Relaxed structures: Im-3m Li(110) on Fm-3m ScSe(100)

16 cells of Li(110) on 9 of ScSe(100), with [1-1-3] along [011]; the film is strained by +0.6% and −2.5% in the plane and +0.5% along its normal. The learned potential PET-MAD placed the film on the substrate, for up to three pairs of terminations. DFT then relaxed up to 6 Å on each side of the interface, with the rest of the substrate held and the rest of the film rigid, and the same atoms of each slab alone.

The interface (Li80Sc45Se45), relaxed in r2SCAN+rVV10:
170
Lattice="-11.5693 0 0 -3.8564 -11.5693 0 0 0 38.4" pbc="T T F"
Se -13.499 -9.651 7.676
Se -9.643 -9.651 7.676
Se -5.786 -9.651 7.676
Se -13.499 -5.795 7.676
Se -9.643 -5.795 7.676
Se -5.786 -5.795 7.676
Se -9.643 -1.938 7.676
Se -5.786 -1.938 7.676
Se -1.93 -1.938 7.676
Sc -11.571 -7.723 8.032
Sc -7.715 -7.723 8.032
Sc -3.858 -7.723 8.032
Sc -11.571 -3.866 8.032
Sc -7.715 -3.866 8.032
Sc -3.858 -3.866 8.032
Sc -11.571 -0.01 8.032
Sc -7.715 -0.01 8.032
Sc -3.858 -0.01 8.032
Sc -13.498 -9.651 10.459
Sc -9.642 -9.651 10.459
Sc -5.785 -9.651 10.459
Sc -13.498 -5.795 10.459
Sc -9.642 -5.795 10.459
Sc -5.785 -5.795 10.459
Sc -9.642 -1.938 10.459
Sc -5.785 -1.938 10.459
Sc -1.929 -1.938 10.459
Se -11.572 -7.723 10.599
Se -7.715 -7.723 10.599
Se -3.859 -7.723 10.599
Se -11.572 -3.866 10.599
Se -7.715 -3.866 10.599
Se -3.859 -3.866 10.599
Se -7.715 -0.01 10.599
Se -3.859 -0.01 10.599
Se -0.003 -0.01 10.599
Se -13.497 -9.641 13.249
Se -9.641 -9.641 13.249
Se -5.785 -9.641 13.249
Sc -11.569 -7.713 13.249
Sc -7.713 -7.713 13.249
Sc -3.856 -7.713 13.249
Se -9.641 -5.785 13.249
Se -5.785 -5.785 13.249
Se -1.928 -5.785 13.249
Sc -11.569 -3.856 13.249
Sc -7.713 -3.856 13.249
Sc -3.856 -3.856 13.249
Se -9.641 -1.928 13.249
Se -5.785 -1.928 13.249
Se -1.928 -1.928 13.249
Sc -7.713 0 13.249
Sc -3.856 0 13.249
Sc 0 0 13.249
Se -11.58 -11.562 15.899
Se -3.857 -11.565 15.902
Se -11.559 -7.721 15.9
Se -7.713 -7.718 15.902
Se -3.868 -7.712 15.907
Se -11.564 -3.858 15.896
Se -7.719 -3.856 15.896
Se -3.856 -3.858 15.89
Se -3.846 -0.001 15.906
Sc -13.488 -5.784 16.121
Sc -5.794 -1.931 16.115
Sc -13.515 -9.647 16.208
Sc -9.623 -9.636 16.209
Sc -9.633 -5.779 16.237
Sc -5.806 -5.796 16.206
Sc -9.651 -1.935 16.238
Sc -1.908 -1.919 16.206
Sc -5.786 -9.642 16.287
Sc -7.787 -11.539 18.497
Sc -11.644 -7.686 18.48
Sc -7.701 -7.696 18.489
Sc -3.781 -7.74 18.498
Sc -7.702 -3.888 18.475
Sc -3.859 -3.854 18.461
Sc -11.579 -3.822 18.475
Sc -7.641 -0.022 18.478
Sc -0.015 -0.013 18.489
Se -1.931 -5.74 18.844
Se -5.783 -1.966 18.835
Se -13.481 -9.71 18.981
Se -9.658 -9.57 18.984
Se -5.764 -5.804 19.002
Se -1.95 -1.908 19.002
Se -5.786 -9.638 19.113
Se -9.662 -5.793 19.059
Se -9.621 -1.916 19.057
Li -9.897 -7.712 21.016
Li -9.384 -0.004 21.013
Li -4.063 -9.862 21.129
Li -7.527 -9.438 21.119
Li -5.444 -7.4 21.116
Li -7.88 -5.78 21.116
Li -11.412 -1.927 21.114
Li -2.304 -0.342 21.131
Li -2.445 -6.155 21.205
Li -5.349 -4.439 21.189
Li -2.35 -3.304 21.177
Li -5.297 -1.579 21.202
Li -10.262 -10.533 21.261
Li -12.884 -8.758 21.261
Li -10.96 -5.04 21.277
Li -8.344 -2.683 21.279
Li -8.369 -11.184 23.501
Li -3.22 -8.108 23.499
Li -11.955 -6.828 23.491
Li -7.345 -0.883 23.489
Li -14.257 -11.057 23.584
Li -8.882 -8.228 23.583
Li -3.732 -5.274 23.603
Li -12.54 -3.946 23.584
Li -6.751 -3.762 23.582
Li -3.979 -2.448 23.591
Li -11.57 -9.638 23.678
Li -5.797 -9.644 23.67
Li -6.379 -6.726 23.677
Li -9.312 -5.272 23.71
Li -9.982 -2.446 23.71
Li -1.334 -0.983 23.68
Li -10.007 -10.364 26.086
Li -4.222 -10.364 26.086
Li -13.14 -8.918 26.086
Li -7.355 -8.918 26.086
Li -10.489 -7.472 26.086
Li -4.704 -7.472 26.086
Li -7.837 -6.026 26.086
Li -2.053 -6.026 26.086
Li -10.971 -4.579 26.086
Li -5.186 -4.579 26.086
Li -8.319 -3.133 26.086
Li -2.535 -3.133 26.086
Li -11.453 -1.687 26.086
Li -5.668 -1.687 26.086
Li -8.801 -0.241 26.086
Li -3.017 -0.241 26.086
Li -14.228 -11.093 28.508
Li -8.444 -11.093 28.508
Li -11.577 -9.646 28.508
Li -5.792 -9.646 28.508
Li -8.925 -8.2 28.508
Li -3.141 -8.2 28.508
Li -12.059 -6.754 28.508
Li -6.274 -6.754 28.508
Li -9.408 -5.308 28.508
Li -3.623 -5.308 28.508
Li -12.541 -3.862 28.508
Li -6.756 -3.862 28.508
Li -9.89 -2.416 28.508
Li -4.105 -2.416 28.508
Li -7.238 -0.969 28.508
Li -1.454 -0.969 28.508
Li -10.015 -10.363 30.876
Li -4.23 -10.363 30.876
Li -13.149 -8.917 30.876
Li -7.364 -8.917 30.876
Li -10.497 -7.471 30.876
Li -4.713 -7.471 30.876
Li -7.846 -6.024 30.876
Li -2.061 -6.024 30.876
Li -10.979 -4.578 30.876
Li -5.195 -4.578 30.876
Li -8.328 -3.132 30.876
Li -2.543 -3.132 30.876
Li -11.461 -1.686 30.876
Li -5.677 -1.686 30.876
Li -8.81 -0.24 30.876
Li -3.025 -0.24 30.876

The strained slab of Im-3m Li(110) alone (Li80), relaxed in r2SCAN+rVV10:
80
Lattice="-11.5693 0 0 -3.8564 -11.5693 0 0 0 23.04" pbc="T T F"
Li -10.011 -10.361 6.733
Li -4.226 -10.361 6.733
Li -13.144 -8.915 6.733
Li -7.36 -8.915 6.733
Li -10.493 -7.469 6.733
Li -4.708 -7.469 6.733
Li -7.842 -6.023 6.733
Li -2.057 -6.023 6.733
Li -10.975 -4.577 6.733
Li -5.19 -4.577 6.733
Li -8.324 -3.13 6.733
Li -2.539 -3.13 6.733
Li -11.457 -1.684 6.733
Li -5.672 -1.684 6.733
Li -8.806 -0.238 6.733
Li -3.021 -0.238 6.733
Li -14.223 -11.088 9.099
Li -8.438 -11.088 9.099
Li -11.572 -9.642 9.099
Li -5.787 -9.642 9.099
Li -8.92 -8.196 9.099
Li -3.135 -8.196 9.099
Li -12.053 -6.75 9.099
Li -6.269 -6.75 9.099
Li -9.402 -5.303 9.099
Li -3.618 -5.303 9.099
Li -12.536 -3.857 9.099
Li -6.751 -3.857 9.099
Li -9.884 -2.411 9.099
Li -4.1 -2.411 9.099
Li -7.233 -0.965 9.099
Li -1.448 -0.965 9.099
Li -10.002 -10.363 11.517
Li -4.218 -10.363 11.517
Li -13.136 -8.917 11.517
Li -7.351 -8.917 11.517
Li -10.484 -7.471 11.517
Li -4.7 -7.471 11.517
Li -7.833 -6.025 11.517
Li -2.048 -6.025 11.517
Li -10.966 -4.579 11.517
Li -5.182 -4.579 11.517
Li -8.315 -3.133 11.517
Li -2.53 -3.133 11.517
Li -11.448 -1.686 11.517
Li -5.664 -1.686 11.517
Li -8.797 -0.24 11.517
Li -3.013 -0.24 11.517
Li -14.224 -11.092 13.939
Li -8.439 -11.092 13.939
Li -11.572 -9.646 13.939
Li -5.788 -9.646 13.939
Li -8.921 -8.2 13.939
Li -3.136 -8.2 13.939
Li -12.054 -6.753 13.939
Li -6.27 -6.753 13.939
Li -9.403 -5.307 13.939
Li -3.618 -5.307 13.939
Li -12.537 -3.861 13.939
Li -6.752 -3.861 13.939
Li -9.885 -2.415 13.939
Li -4.101 -2.415 13.939
Li -7.234 -0.969 13.939
Li -1.449 -0.969 13.939
Li -10.011 -10.362 16.307
Li -4.226 -10.362 16.307
Li -13.144 -8.916 16.307
Li -7.359 -8.916 16.307
Li -10.493 -7.47 16.307
Li -4.708 -7.47 16.307
Li -7.841 -6.024 16.307
Li -2.057 -6.024 16.307
Li -10.975 -4.578 16.307
Li -5.19 -4.578 16.307
Li -8.324 -3.131 16.307
Li -2.539 -3.131 16.307
Li -11.457 -1.685 16.307
Li -5.672 -1.685 16.307
Li -8.806 -0.239 16.307
Li -3.021 -0.239 16.307
